Computed properties of Cs2RbMg12As9 (Cmmm)

Cs2RbMg12As9 was derived from CsMg4As3 (P4/mmm; itself a constructed crystal) by replacing 33.3% of the Cs by Rb in an ordered pattern.

How was it computed?
VASP relaxed the cell in HSE06, with PBE PAW potentials (Mg, As, Rb_sv, Cs_sv), a 450 eV cutoff, Gaussian smearing of 0.02 eV, 25% exact exchange screened at 0.2 1/Å, and energies, forces and stresses corrected to twice the k-points along each axis by r2SCAN's change. That geometry also served for SCAN (VASP). A copy was also relaxed with r2SCAN (VASP) and the machine-learned potential SevenNet-0.

Computing times, on virtual CPUs of a shared Intel Xeon server
Method | k-points | One run
HSE06 (VASP) | 3×3×2 | 14 min on 16 CPUs
r2SCAN (VASP) | 3×3×2 | 4.9 min on 4 CPUs
SCAN (VASP) | 3×3×2 | 13 min on 1 CPU
DD-RSH-CAM (VASP) | 2×2×1 | 3.8 min on 4 CPUs
SevenNet-0 | n/a | under 1 s on 1 CPU
One run is the wall time to compute the 24-atom cell from scratch, at fixed geometry with those k-points, plus any analysis of its bands, orbitals and charges, which differs between methods. One run of DD-RSH-CAM (VASP) leaves out the run for its permittivity. Semilocal runs correct the energies, forces and stresses of HSE06 (VASP) for a coarse k-mesh, and a single run's time leaves them out.

The HSE06 k-mesh is coarse, which can put its gap about 0.05 eV off.

Where are the atoms?
Orthorhombic, Cmmm (No. 65), with a = 6.314 Å, b = 18.939 Å, c = 10.769 Å
Mg 16r (1/4, 0.0833, 0.3437), 8m (1/4, 1/4, 0.3437)
As 2d (0, 0, 1/2), 4j (0, 0.3332, 1/2), 4l (0, 1/2, 0.2186), 8n (0, 0.1664, 0.2189)
Rb 2a (0, 0, 0)
Cs 4i (0, 0.3336, 0)

What does the calculation predict?
Property | Method and value
Band gap (eV) | HSE06 gives 1.81, r2SCAN gives 1.55, SCAN gives 1.53
Formation energy (eV/atom) | HSE06 gives −0.777, r2SCAN gives −0.825, SevenNet-0 gives −0.646
Volume per atom (Å³) | HSE06 gives 26.83, r2SCAN gives 26.74, SevenNet-0 gives 27.21
Bulk modulus (GPa) | SevenNet-0 gives 22
Harmonic-mean electron mass (m_e) | r2SCAN gives 0.361
Harmonic-mean hole mass (m_e) | r2SCAN gives 0.91

In HSE06 the gap is indirect; the valence edge is mainly As p. PBEsol in the program VASP disagrees on the band gap, giving 1.06 eV.

What is known of its stability?
At 0 K, SevenNet-0 finds a vibration that is very soft or unstable.